Relaxed crystal structures

Nb5C4 (C2/m), relaxed in r2SCAN:
{"group": "C2/m", "cell": {"a": 10.458, "b": 3.166, "c": 7.747, "beta": 119.91}, "sites": [["Nb", "2a", 0, 0, 0], ["Nb", "4i", 0.7939, 0, 0.1938], ["Nb", "4i", 0.3944, 0, 0.6094], ["C", "4i", 0.2006, 0, 0.3039], ["C", "4i", 0.3981, 0, 0.0991]]}

TiNb3C4 (R-3m), relaxed in r2SCAN:
{"group": "R-3m", "cell": {"a": 3.145, "c": 30.772}, "sites": [["Ti", "3a", 0, 0, 0], ["Nb", "3b", 0, 0, 0.5], ["Nb", "6c", 0, 0, 0.2511], ["C", "6c", 0, 0, 0.1244], ["C", "6c", 0, 0, 0.3735]]}
